Relaxed structures: W(110) on LaPO4(010) (monazite structure)

The metal film is strained to fit the substrate, and the learned potential PET-MAD placed it. DFT then relaxed the substrate's upper half and the film's two nearest planes, with the rest of the film rigid.

The substrate's slab alone (8 La, 32 O and 8 P atoms), relaxed in r2SCAN+rVV10:
48
Lattice="-3.8744 5.2095 0 -4.4025 -5.2095 0 0 0 33.5629" pbc="T T F"
O -5.61 -0.474 5.5
O -3.218 -1.29 6.145
P -4.724 -1.242 6.48
La -6.732 1.346 6.584
O -5.141 -2.728 6.654
O -0.38 -0.24 6.805
O -4.594 2.405 6.962
La -2.506 0.94 7.718
P -4.262 3.72 7.71
O -4.801 -0.417 7.815
O -2.875 3.44 8.296
O -1.446 -1.162 8.793
O -6.91 1.172 8.957
O -5.453 -3.491 9.569
La -5.795 -0.864 10.035
O -3.553 0.679 10.044
P -3.999 -3.548 10.058
O -3.657 -2.124 10.493
O -3.336 3.088 10.982
O -3.894 -4.588 11.201
La -1.649 -0.934 11.271
P -3.709 1.632 11.26
O -5.215 1.678 11.612
O -2.823 1.033 12.364
O -5.454 -1.033 12.478
O -3.063 -1.678 13.23
P -4.569 -1.632 13.581
La -6.63 0.933 13.57
O -4.384 4.588 13.638
O -4.941 -3.087 13.86
O -4.622 2.126 14.348
O -4.725 -0.678 14.797
La -2.484 0.865 14.805
P -4.28 3.548 14.781
O -2.825 3.492 15.27
O -1.367 -1.17 15.882
O -6.838 1.163 16.045
O -5.407 -3.439 16.545
O -3.479 0.421 17.022
P -4.018 -3.718 17.129
La -5.776 -0.939 17.121
O -3.686 -2.402 17.876
O -7.9 0.243 18.035
O -3.139 2.73 18.184
La -1.548 -1.345 18.255
P -3.557 1.243 18.356
O -5.063 1.291 18.691
O -2.673 0.475 19.337

The strained film alone (24 W atoms), relaxed in r2SCAN+rVV10:
24
Lattice="-3.8744 5.2095 0 -4.4025 -5.2095 0 0 0 33.5629" pbc="T T F"
W -3.922 -2.707 21.627
W -5.859 -0.102 21.627
W -3.1 -0.102 21.627
W -0.341 -0.102 21.627
W -5.037 2.503 21.627
W -2.278 2.503 21.627
W -4.894 -1.396 23.773
W -2.135 -1.396 23.773
W -6.831 1.208 23.773
W -4.072 1.208 23.773
W -1.313 1.208 23.773
W -3.25 3.813 23.773
W -3.927 -2.7 25.993
W -5.864 -0.095 25.993
W -3.105 -0.095 25.993
W -0.346 -0.095 25.993
W -5.042 2.509 25.993
W -2.283 2.509 25.993
W -4.895 -1.398 28.229
W -2.136 -1.398 28.229
W -6.832 1.207 28.229
W -4.073 1.207 28.229
W -1.314 1.207 28.229
W -3.252 3.812 28.229
